Relaxed surfaces of BaZr4N6 (Cmcm)

Miller indices refer to the conventional cell with roughly a = 3.3 Å, b = 10.9 Å, c = 17.1 Å. A slab's termination, or an adsorbate's site, needn't be the most stable one. Unless it was free, the lattice is the bulk crystal's, which may come from another functional.

A (130) slab (10 Ba, 60 N and 40 Zr atoms), relaxed in r2SCAN:
110
Lattice="7.3284 0 0 0 17.2071 0 0 0 28.1624" pbc="T T F"
Ba 5.183 4.302 7.622
N 0.519 4.302 7.964
N 3.082 2.348 8.207
N 3.082 6.256 8.207
Zr 1.038 2.403 8.525
Zr 1.038 6.201 8.525
N 6.185 1.325 8.917
N 6.185 7.279 8.917
Zr 4.023 0.814 9.114
Zr 4.023 7.79 9.114
N 1.841 8.697 9.446
N 1.841 17.114 9.446
Zr 7.041 9.21 9.668
Zr 7.041 16.6 9.668
N 4.769 9.872 9.846
Ba 5.876 12.905 9.818
N 4.769 15.938 9.846
N 3.179 12.905 9.99
Zr 2.613 10.847 10.055
Zr 2.613 14.964 10.055
N 0.519 11.085 10.235
N 0.519 14.726 10.235
Ba 3.123 4.302 10.305
N 5.702 4.302 10.343
N 0.984 2.544 10.613
N 0.984 6.059 10.613
Zr 6.184 2.403 10.876
Zr 6.184 6.2 10.876
N 3.979 1.414 11.17
N 3.979 7.189 11.17
Zr 1.847 0.852 11.421
Zr 1.847 7.751 11.421
N 7.009 0.005 11.663
N 7.009 8.598 11.663
Zr 4.825 9.423 11.924
Zr 4.825 16.387 11.924
N 2.667 10.056 12.121
N 2.667 15.755 12.121
Zr 0.434 11.018 12.346
Zr 0.434 14.793 12.346
N 5.7 11.115 12.677
N 5.7 14.695 12.677
Ba 0.895 4.302 12.81
N 1.021 12.905 12.769
Ba 3.673 12.905 12.799
N 3.551 4.302 12.952
N 6.111 2.492 13.051
N 6.111 6.111 13.051
Zr 4.017 2.358 13.353
Zr 4.017 6.246 13.353
N 1.807 1.348 13.594
N 1.807 7.255 13.594
Zr 6.982 0.811 13.833
Zr 6.982 7.792 13.833
N 4.808 0 14.081
N 4.808 8.604 14.081
Zr 2.634 9.415 14.33
Zr 2.634 16.396 14.33
N 0.481 9.952 14.569
N 0.481 15.859 14.569
Zr 5.599 10.961 14.809
Zr 5.599 14.849 14.809
N 3.504 11.096 15.112
N 3.504 14.715 15.112
N 6.065 12.905 15.21
N 1.266 4.302 15.394
Ba 5.943 4.302 15.363
Ba 1.393 12.905 15.353
N 3.916 2.512 15.486
N 3.916 6.092 15.486
Zr 1.854 2.414 15.817
Zr 1.854 6.19 15.817
N 6.948 1.453 16.042
N 6.948 7.151 16.042
Zr 4.791 0.82 16.238
Zr 4.791 7.784 16.238
N 2.607 8.609 16.499
N 2.607 17.202 16.499
Zr 0.441 9.456 16.741
Zr 0.441 16.355 16.741
N 5.636 10.018 16.993
N 5.636 15.793 16.993
Zr 3.432 11.007 17.287
Zr 3.432 14.804 17.287
N 1.303 11.148 17.55
N 1.303 14.663 17.55
N 3.913 12.905 17.819
N 1.768 2.481 17.927
N 1.768 6.122 17.927
Ba 6.493 12.905 17.858
Zr 7.003 2.243 18.107
Zr 7.003 6.36 18.107
N 6.437 4.302 18.173
N 4.847 1.269 18.316
Ba 3.739 4.302 18.345
N 4.847 7.335 18.316
Zr 2.574 0.607 18.494
Zr 2.574 7.997 18.494
N 0.446 0.093 18.716
N 0.446 8.511 18.716
Zr 5.593 9.418 19.048
Zr 5.593 16.393 19.048
N 3.43 9.928 19.246
N 3.43 15.882 19.246
Zr 1.249 11.006 19.637
Zr 1.249 14.804 19.637
N 6.533 10.952 19.956
N 6.533 14.859 19.956
N 1.769 12.905 20.198
Ba 4.433 12.905 20.54

A (001) slab (4 Ba, 24 N and 16 Zr atoms), relaxed in r2SCAN:
44
Lattice="5.6851 0 0 -1.8809 6.2637 0 0 0 33.0071" pbc="T T F"
Ba 3.757 1.413 7.723
N 1.368 1.91 7.978
N 4.509 3.066 9.683
N 3.551 6.173 9.691
Zr 0.712 1.892 9.757
Zr -0.548 4.963 10.13
N 2.46 0.72 10.854
N 1.488 3.874 10.938
Zr 2.363 5.839 11.337
Zr 3.384 2.683 11.375
N -1.372 4.702 12.063
N 5.158 1.55 12.275
Zr 1.336 0.439 12.99
Zr 0.463 3.528 12.987
N 2.261 2.38 13.552
N 1.323 5.515 13.569
Zr 4.157 1.246 14.493
Zr 3.184 4.371 14.599
N 0.241 0.047 14.67
N -0.729 3.221 14.666
N 3.564 1.069 16.482
Ba 1.092 2.034 16.511
N 2.623 4.201 16.525
Ba 0.152 5.166 16.496
N 0.212 0.089 18.341
N -0.7 3.179 18.337
Zr 4.124 1.239 18.408
Zr 3.216 4.378 18.515
N 2.264 2.383 19.438
N 1.32 5.512 19.455
Zr 1.404 0.396 20.02
Zr 0.396 3.57 20.018
N 4.218 4.682 20.733
N -0.432 1.571 20.944
Zr 2.444 5.815 21.632
Zr 3.304 2.707 21.67
N 2.428 0.742 22.069
N 1.52 3.852 22.153
Zr 0.393 1.831 22.877
N 4.491 3.041 23.316
Zr -0.228 5.024 23.25
N 3.569 6.197 23.324
N 0.428 5.042 25.029
Ba 2.817 4.545 25.284
